Relaxed structures: Fm-3m LiBr(100) on R-3m Bi2Te3(0001)

8 cells of LiBr(100) on 7 of Bi2Te3(0001), with [01-1] along [10-10]; the film is strained by −0.1% and −1.1% in the plane and +0.6% along its normal. The learned potential PET-MAD placed the film on the substrate, for up to three pairs of terminations. DFT then relaxed up to 6 Å on each side of the interface, with the rest of the substrate held and the rest of the film rigid, and the same atoms of each slab alone.

The interface (42 Bi, 56 Br, 56 Li and 63 Te atoms), relaxed in r2SCAN+rVV10:
217
Lattice="0 7.6092 0 -15.3761 -3.8046 0 0 0 61.44" pbc="T T F"
Te -15.369 -3.8 6.59
Te -13.172 0.005 6.59
Te -8.779 0.005 6.59
Te -4.386 0.005 6.59
Te -10.976 3.81 6.59
Te -6.583 3.81 6.59
Te -2.189 3.81 6.59
Bi -13.173 -2.531 8.297
Bi -15.369 1.273 8.297
Bi -10.976 1.273 8.297
Bi -6.583 1.273 8.297
Bi -2.19 1.273 8.297
Bi -8.78 5.078 8.297
Bi -4.386 5.078 8.297
Te -15.373 -1.264 10.361
Te -10.979 -1.264 10.361
Te -6.586 -1.264 10.361
Te -13.176 2.54 10.361
Te -8.783 2.54 10.361
Te -4.39 2.54 10.361
Te -2.193 6.345 10.361
Bi -13.179 0 12.397
Bi -8.786 0 12.397
Bi -4.393 0 12.397
Bi 0 0 12.397
Bi -10.983 3.805 12.397
Bi -6.59 3.805 12.397
Bi -2.197 3.805 12.397
Te -13.179 -2.536 14.116
Te -10.983 1.268 14.116
Te -6.59 1.268 14.116
Te -2.197 1.268 14.116
Te -8.786 5.073 14.116
Te -4.393 5.073 14.116
Te 0 5.073 14.116
Te -10.983 -1.268 17.129
Te -6.59 -1.268 17.129
Te -13.179 2.536 17.129
Te -8.786 2.536 17.129
Te -4.393 2.536 17.129
Te 0 2.536 17.129
Te -2.197 6.341 17.129
Bi -13.18 0 18.848
Bi -8.786 0 18.848
Bi -4.393 0 18.848
Bi 0 0 18.848
Bi -10.983 3.805 18.848
Bi -6.59 3.805 18.848
Bi -2.197 3.805 18.848
Te -13.179 -2.536 20.886
Te -10.983 1.268 20.886
Te -6.59 1.268 20.886
Te -2.197 1.268 20.886
Te -8.786 5.073 20.886
Te -4.393 5.073 20.886
Te 0 5.073 20.886
Bi -10.983 -1.268 22.925
Bi -6.59 -1.268 22.925
Bi -13.179 2.536 22.925
Bi -8.786 2.536 22.925
Bi -4.393 2.536 22.925
Bi 0 2.536 22.925
Bi -2.197 6.341 22.925
Te -13.179 0 24.644
Te -8.786 0 24.644
Te -4.393 0 24.644
Te 0 0 24.644
Te -10.983 3.805 24.644
Te -6.59 3.805 24.644
Te -2.197 3.805 24.644
Te -13.179 -2.536 27.656
Te -10.983 1.268 27.656
Te -6.59 1.268 27.656
Te -2.197 1.268 27.656
Te -8.786 5.073 27.656
Te -4.393 5.073 27.656
Te 0 5.073 27.656
Bi -10.983 -1.268 29.375
Bi -6.59 -1.268 29.375
Bi -13.179 2.536 29.375
Bi -8.786 2.536 29.375
Bi -4.393 2.536 29.375
Bi 0 2.536 29.375
Bi -2.197 6.341 29.375
Te -13.184 -0.01 31.413
Te -8.797 -0.005 31.416
Te -4.4 -0.001 31.42
Te -0.001 0.002 31.422
Te -10.978 3.803 31.42
Te -6.582 3.8 31.416
Te -2.194 3.795 31.412
Bi -13.184 -2.56 33.443
Bi -6.59 1.246 33.446
Bi -2.198 1.244 33.444
Bi -8.792 5.051 33.447
Bi -10.986 1.249 33.459
Bi -4.397 5.053 33.457
Bi -0.003 5.056 33.461
Te -10.964 -1.283 35.14
Te -4.417 2.522 35.139
Te -0.002 2.524 35.132
Te -6.568 -1.284 35.154
Te -13.195 2.519 35.171
Te -8.813 2.522 35.153
Te -2.187 6.322 35.171
Br -11.545 0.636 38.44
Br -7.699 0.628 38.434
Br -3.852 0.622 38.433
Br -0.009 0.618 38.433
Br -11.543 4.427 38.433
Br -7.696 4.433 38.434
Br -3.851 4.44 38.44
Br -0.01 4.445 38.439
Li -13.469 -1.266 38.617
Li -9.628 -1.275 38.599
Li -5.787 -1.278 38.575
Li -13.46 2.535 38.563
Li -9.612 2.53 38.576
Li -5.762 2.528 38.599
Li -1.925 2.534 38.616
Li -1.936 6.338 38.563
Li -11.543 0.639 41.134
Li -7.698 0.632 41.13
Li -3.854 0.625 41.131
Li -0.01 0.624 41.132
Li -11.542 4.43 41.13
Li -7.698 4.436 41.134
Li -3.853 4.443 41.134
Li -0.01 4.447 41.132
Br -13.465 -1.273 41.215
Br -9.622 -1.272 41.212
Br -5.778 -1.272 41.21
Br -13.463 2.533 41.21
Br -9.618 2.533 41.209
Br -5.774 2.532 41.212
Br -1.931 2.532 41.215
Br -1.933 6.338 41.21
Li -13.464 -1.271 43.928
Li -9.62 -1.271 43.928
Li -5.776 -1.271 43.928
Br -11.542 0.631 43.928
Br -7.698 0.631 43.928
Br -3.854 0.631 43.928
Br -0.01 0.631 43.928
Li -13.464 2.533 43.928
Li -9.62 2.533 43.928
Li -5.776 2.533 43.928
Li -1.932 2.533 43.928
Br -11.542 4.435 43.928
Br -7.698 4.436 43.928
Br -3.854 4.435 43.928
Br -0.01 4.435 43.928
Li -1.932 6.338 43.928
Br -13.464 -1.271 46.667
Br -9.62 -1.271 46.667
Br -5.776 -1.271 46.667
Li -11.542 0.631 46.667
Li -7.698 0.631 46.667
Li -3.854 0.631 46.667
Li -0.01 0.631 46.667
Br -13.464 2.533 46.667
Br -9.62 2.533 46.667
Br -5.776 2.533 46.667
Br -1.932 2.533 46.667
Li -11.542 4.435 46.667
Li -7.698 4.436 46.667
Li -3.854 4.435 46.667
Li -0.01 4.435 46.667
Br -1.932 6.338 46.667
Li -13.464 -1.271 49.405
Li -9.62 -1.271 49.405
Li -5.776 -1.271 49.405
Br -11.542 0.631 49.405
Br -7.698 0.631 49.405
Br -3.854 0.631 49.405
Br -0.01 0.631 49.405
Li -13.464 2.533 49.405
Li -9.62 2.533 49.405
Li -5.776 2.533 49.405
Li -1.932 2.533 49.405
Br -11.542 4.435 49.405
Br -7.698 4.436 49.405
Br -3.854 4.435 49.405
Br -0.01 4.435 49.405
Li -1.932 6.338 49.405
Br -13.461 -1.274 52.097
Br -9.617 -1.274 52.097
Br -5.773 -1.274 52.097
Br -13.461 2.53 52.097
Br -9.617 2.53 52.097
Br -5.773 2.53 52.097
Br -1.929 2.53 52.097
Br -1.929 6.335 52.097
Li -15.374 -3.167 52.183
Li -15.374 0.638 52.183
Li -11.53 0.638 52.183
Li -7.686 0.638 52.183
Li -3.842 0.638 52.183
Li -11.53 4.442 52.183
Li -7.686 4.442 52.183
Li -3.842 4.442 52.183
Li -13.464 -1.27 54.665
Li -9.62 -1.27 54.665
Li -5.776 -1.27 54.665
Li -13.464 2.534 54.665
Li -9.62 2.534 54.665
Li -5.776 2.534 54.665
Li -1.932 2.534 54.665
Li -1.932 6.339 54.665
Br -11.542 0.627 54.904
Br -7.698 0.627 54.904
Br -3.854 0.627 54.904
Br -0.01 0.627 54.904
Br -11.542 4.431 54.904
Br -7.698 4.431 54.904
Br -3.854 4.431 54.904
Br -0.01 4.431 54.904

The strained slab of Fm-3m LiBr(100) alone (56 Br and 56 Li atoms), relaxed in r2SCAN+rVV10:
112
Lattice="0 7.6092 0 -15.3761 -3.8046 0 0 0 30.24" pbc="T T F"
Br -11.536 0.637 6.887
Br -7.695 0.624 6.881
Br -3.85 0.626 6.884
Br -0.009 0.63 6.882
Br -11.541 4.438 6.882
Br -7.702 4.426 6.884
Br -3.856 4.431 6.882
Br -0.006 4.433 6.878
Li -13.457 -1.264 7.129
Li -9.621 -1.259 7.133
Li -5.775 -1.267 7.128
Li -13.462 2.538 7.126
Li -5.775 2.533 7.128
Li -1.927 2.537 7.126
Li -9.601 2.554 7.13
Li -1.928 6.337 7.131
Li -11.549 0.638 9.589
Li -7.702 0.632 9.593
Li -3.858 0.64 9.595
Li -0.012 0.641 9.587
Li -11.539 4.434 9.587
Li -7.696 4.443 9.598
Li -3.851 4.441 9.585
Li -0.011 4.443 9.593
Br -13.465 -1.268 9.691
Br -9.62 -1.272 9.694
Br -5.776 -1.272 9.69
Br -13.467 2.534 9.693
Br -9.619 2.532 9.694
Br -5.774 2.534 9.693
Br -1.931 2.534 9.692
Br -1.931 6.337 9.689
Li -13.466 -1.269 12.387
Li -9.621 -1.269 12.387
Li -5.777 -1.269 12.387
Br -11.543 0.634 12.387
Br -7.699 0.634 12.387
Br -3.855 0.634 12.387
Br -0.011 0.634 12.387
Li -13.466 2.536 12.387
Li -9.621 2.536 12.387
Li -5.777 2.536 12.387
Li -1.933 2.536 12.387
Br -11.543 4.438 12.387
Br -7.699 4.438 12.387
Br -3.855 4.438 12.387
Br -0.011 4.438 12.387
Li -1.933 6.341 12.387
Br -13.466 -1.269 15.125
Br -9.621 -1.269 15.125
Br -5.777 -1.269 15.125
Li -11.543 0.634 15.125
Li -7.699 0.634 15.125
Li -3.855 0.634 15.125
Li -0.011 0.634 15.125
Br -13.466 2.536 15.125
Br -9.621 2.536 15.125
Br -5.777 2.536 15.125
Br -1.933 2.536 15.125
Li -11.543 4.438 15.125
Li -7.699 4.438 15.125
Li -3.855 4.438 15.125
Li -0.011 4.438 15.125
Br -1.933 6.341 15.125
Li -13.466 -1.269 17.863
Li -9.621 -1.269 17.863
Li -5.777 -1.269 17.863
Br -11.543 0.634 17.863
Br -7.699 0.634 17.863
Br -3.855 0.634 17.863
Br -0.011 0.634 17.863
Li -13.466 2.536 17.863
Li -9.621 2.536 17.863
Li -5.777 2.536 17.863
Li -1.933 2.536 17.863
Br -11.543 4.438 17.863
Br -7.699 4.438 17.863
Br -3.855 4.438 17.863
Br -0.011 4.438 17.863
Li -1.933 6.341 17.863
Br -13.463 -1.272 20.556
Br -9.619 -1.272 20.556
Br -5.775 -1.272 20.556
Li -11.532 0.64 20.641
Li -7.687 0.64 20.641
Li -3.844 0.64 20.641
Li 0.001 0.64 20.641
Br -13.463 2.533 20.556
Br -9.619 2.533 20.556
Br -5.775 2.533 20.556
Br -1.931 2.533 20.556
Li -11.532 4.445 20.641
Li -7.687 4.445 20.641
Li -3.844 4.445 20.641
Li 0.001 4.445 20.641
Br -1.931 6.338 20.556
Li -13.465 -1.268 23.123
Li -9.621 -1.268 23.123
Li -5.777 -1.268 23.123
Li -13.465 2.537 23.123
Li -9.621 2.537 23.123
Li -5.777 2.537 23.123
Li -1.933 2.537 23.123
Li -1.933 6.342 23.123
Br -11.544 0.63 23.362
Br -7.7 0.63 23.362
Br -3.855 0.63 23.362
Br -0.011 0.63 23.362
Br -11.544 4.434 23.362
Br -7.699 4.434 23.362
Br -3.855 4.434 23.362
Br -0.011 4.434 23.362
